Relaxed structures: Pnma GeSe(100) on P-3m1 Pr2O3(0001)

3 cells of GeSe(100) on 4 of Pr2O3(0001), with [010] along [11-20]; the film is strained by +2.5% and −1.9% in the plane and +0.2% along its normal. The learned potential PET-MAD placed the film on the substrate, for up to three pairs of terminations. DFT then relaxed up to 6 Å on each side of the interface, with the rest of the substrate held and the rest of the film rigid, and the same atoms of each slab alone.

The interface (30 Ge, 36 O, 24 Pr and 30 Se atoms), relaxed in r2SCAN+rVV10:
120
Lattice="3.8818 0 0 0 13.4469 0 0 0 57.6" pbc="T T F"
O 3.881 2.239 6.804
O 1.94 5.6 6.804
O 3.881 8.962 6.804
O 1.94 12.324 6.804
Pr 1.939 1.116 7.46
Pr 3.88 4.478 7.46
Pr 1.939 7.84 7.46
Pr 3.88 11.201 7.46
O 0.003 0.006 9.014
O 1.944 3.368 9.014
O 0.003 6.73 9.014
O 1.944 10.091 9.014
Pr 3.88 2.24 10.528
Pr 1.939 5.601 10.528
Pr 3.88 8.963 10.528
Pr 1.939 12.325 10.528
O 1.943 1.121 11.211
O 0.002 4.483 11.211
O 1.943 7.845 11.211
O 0.002 11.207 11.211
O 0 2.241 13.002
O 1.941 5.603 13.002
O 0 8.965 13.002
O 1.941 12.326 13.002
Pr 1.941 1.121 13.651
Pr 0 4.482 13.651
Pr 1.941 7.844 13.651
Pr 0 11.206 13.651
O 0 0 15.139
O 1.941 3.362 15.139
O 0 6.723 15.139
O 1.941 10.085 15.139
Pr 0 2.241 16.626
Pr 1.941 5.603 16.626
Pr 0 8.965 16.626
Pr 1.941 12.326 16.626
O 1.941 1.121 17.275
O 0 4.482 17.275
O 1.941 7.844 17.275
O 0 11.206 17.275
O 1.941 5.627 19.028
O 1.94 12.338 18.988
O 0 2.249 19.139
O 3.881 8.922 19.072
Pr 0 4.505 19.703
Pr 1.94 7.85 19.69
Pr 3.881 11.234 19.675
Pr 1.941 1.056 19.767
O 1.94 10.166 21.141
O 3.88 13.295 21.056
O 0.001 6.576 21.266
O 1.946 3.652 21.365
Pr 1.941 5.73 22.691
Pr 3.881 9.081 22.657
Pr 1.939 12.3 22.651
O 1.937 1.159 22.839
Pr 3.876 2.34 22.847
O 1.941 7.959 23.163
O 3.881 11.244 23.294
O 3.881 4.625 23.727
Ge 0 4.625 25.67
Se 1.941 2.816 25.754
Ge 3.881 13.412 25.819
Ge 3.881 8.68 25.999
Se 1.94 11.729 26.032
Se 1.94 7.028 26.313
Se 3.881 0.612 28.211
Ge 1.939 2.377 28.299
Se 3.881 9.493 28.357
Ge 1.939 11.205 28.552
Se 0.001 4.773 28.695
Ge 1.942 6.405 28.923
Ge 0.004 3.249 31.441
Ge 0.004 7.732 31.441
Ge 0.004 12.214 31.441
Se 1.941 0.441 31.7
Se 1.941 4.923 31.7
Se 1.941 9.405 31.7
Se 0.001 2.682 33.939
Se 0.001 7.164 33.939
Se 0.001 11.646 33.939
Ge 1.941 1.005 34.198
Ge 1.941 5.487 34.198
Ge 1.941 9.969 34.198
Ge 3.878 4.434 36.907
Ge 3.878 8.916 36.907
Ge 3.878 13.399 36.907
Se 1.941 2.761 37.17
Se 1.941 7.244 37.17
Se 1.941 11.726 37.17
Se 3.881 0.521 39.401
Se 3.881 5.004 39.401
Se 3.881 9.486 39.401
Ge 1.941 2.197 39.662
Ge 1.941 6.679 39.662
Ge 1.941 11.162 39.662
Ge 0.004 3.249 42.372
Ge 0.004 7.732 42.372
Ge 0.004 12.214 42.372
Se 1.941 0.441 42.631
Se 1.941 4.923 42.631
Se 1.941 9.405 42.631
Se 0.001 2.682 44.87
Se 0.001 7.164 44.87
Se 0.001 11.646 44.87
Ge 1.941 1.005 45.129
Ge 1.941 5.487 45.129
Ge 1.941 9.969 45.129
Ge 3.844 4.442 47.972
Ge 3.844 8.924 47.972
Ge 3.844 13.406 47.972
Se 1.908 2.744 48.16
Se 1.908 7.226 48.16
Se 1.908 11.708 48.16
Se 3.849 0.513 50.441
Se 3.849 4.995 50.441
Se 3.849 9.477 50.441
Ge 1.907 2.213 50.629
Ge 1.907 6.696 50.629
Ge 1.907 11.178 50.629

The slab of P-3m1 Pr2O3(0001) alone (36 O and 24 Pr atoms), relaxed in r2SCAN+rVV10:
60
Lattice="3.8818 0 0 0 13.4469 0 0 0 30.24" pbc="T T F"
O 3.881 2.239 6.785
O 1.94 5.6 6.785
O 3.881 8.962 6.785
O 1.94 12.324 6.785
Pr 1.939 1.116 7.441
Pr 3.88 4.478 7.441
Pr 1.939 7.84 7.441
Pr 3.88 11.201 7.441
O 0.003 0.006 8.995
O 1.944 3.368 8.995
O 0.003 6.73 8.995
O 1.944 10.091 8.995
Pr 3.88 2.24 10.509
Pr 1.939 5.601 10.509
Pr 3.88 8.963 10.509
Pr 1.939 12.325 10.509
O 1.943 1.121 11.192
O 0.002 4.483 11.192
O 1.943 7.845 11.192
O 0.002 11.207 11.192
O 0 2.241 12.983
O 1.941 5.603 12.983
O 0 8.965 12.983
O 1.941 12.326 12.983
Pr 1.941 1.121 13.632
Pr 0 4.482 13.632
Pr 1.941 7.844 13.632
Pr 0 11.206 13.632
O 0 0 15.12
O 1.941 3.362 15.12
O 0 6.723 15.12
O 1.941 10.085 15.12
Pr 0 2.241 16.607
Pr 1.941 5.603 16.607
Pr 0 8.965 16.607
Pr 1.941 12.326 16.607
O 1.941 1.121 17.256
O 0 4.482 17.256
O 1.941 7.844 17.256
O 0 11.206 17.256
O 0 2.241 19.021
O 1.941 5.603 19.021
O 0 8.965 19.021
O 1.941 12.327 19.021
Pr 1.941 1.121 19.676
Pr 0 4.483 19.676
Pr 1.941 7.844 19.676
Pr 0 11.206 19.676
O 0.001 0.001 21.165
O 1.941 3.363 21.165
O 0.001 6.725 21.165
O 1.941 10.086 21.165
Pr 0 2.242 22.685
Pr 1.941 5.604 22.685
Pr 0 8.965 22.685
Pr 1.941 12.327 22.685
O 1.941 1.121 23.326
O 0 4.483 23.326
O 1.941 7.845 23.326
O 0 11.207 23.326

The strained slab of Pnma GeSe(100) alone (30 Ge and 30 Se atoms), relaxed in r2SCAN+rVV10:
60
Lattice="3.8818 0 0 0 13.4469 0 0 0 38.4" pbc="T T F"
Ge 3.826 0.048 6.89
Ge 3.827 4.53 6.89
Ge 3.827 9.013 6.888
Se 1.886 2.826 7.063
Se 1.886 7.309 7.063
Se 1.886 11.79 7.063
Se 3.831 0.578 9.355
Se 3.831 5.061 9.354
Se 3.83 9.543 9.354
Ge 1.889 2.283 9.547
Ge 1.889 6.765 9.547
Ge 1.889 11.247 9.547
Ge 0.014 3.312 12.359
Ge 0.014 7.795 12.359
Ge 0.014 12.277 12.359
Se 1.952 0.504 12.618
Se 1.952 4.986 12.618
Se 1.952 9.469 12.618
Se 0.011 2.745 14.857
Se 0.011 7.227 14.857
Se 0.011 11.709 14.857
Ge 1.951 1.068 15.116
Ge 1.951 5.55 15.116
Ge 1.951 10.032 15.116
Ge 0.006 0.015 17.826
Ge 0.006 4.497 17.826
Ge 0.006 8.979 17.826
Se 1.951 2.824 18.088
Se 1.951 7.307 18.088
Se 1.951 11.789 18.088
Se 0.009 0.584 20.319
Se 0.009 5.067 20.319
Se 0.009 9.549 20.319
Ge 1.952 2.26 20.581
Ge 1.952 6.742 20.581
Ge 1.952 11.225 20.581
Ge 0.014 3.312 23.29
Ge 0.014 7.795 23.29
Ge 0.014 12.277 23.29
Se 1.952 0.504 23.549
Se 1.952 4.986 23.549
Se 1.952 9.469 23.549
Se 0.011 2.745 25.789
Se 0.011 7.227 25.789
Se 0.011 11.709 25.789
Ge 1.951 1.068 26.047
Ge 1.951 5.55 26.047
Ge 1.951 10.032 26.047
Ge 3.854 0.022 28.89
Ge 3.854 4.505 28.89
Ge 3.854 8.987 28.89
Se 1.919 2.807 29.078
Se 1.919 7.289 29.078
Se 1.919 11.771 29.078
Se 3.859 0.576 31.359
Se 3.859 5.058 31.359
Se 3.859 9.54 31.359
Ge 1.917 2.276 31.547
Ge 1.917 6.759 31.547
Ge 1.917 11.241 31.547
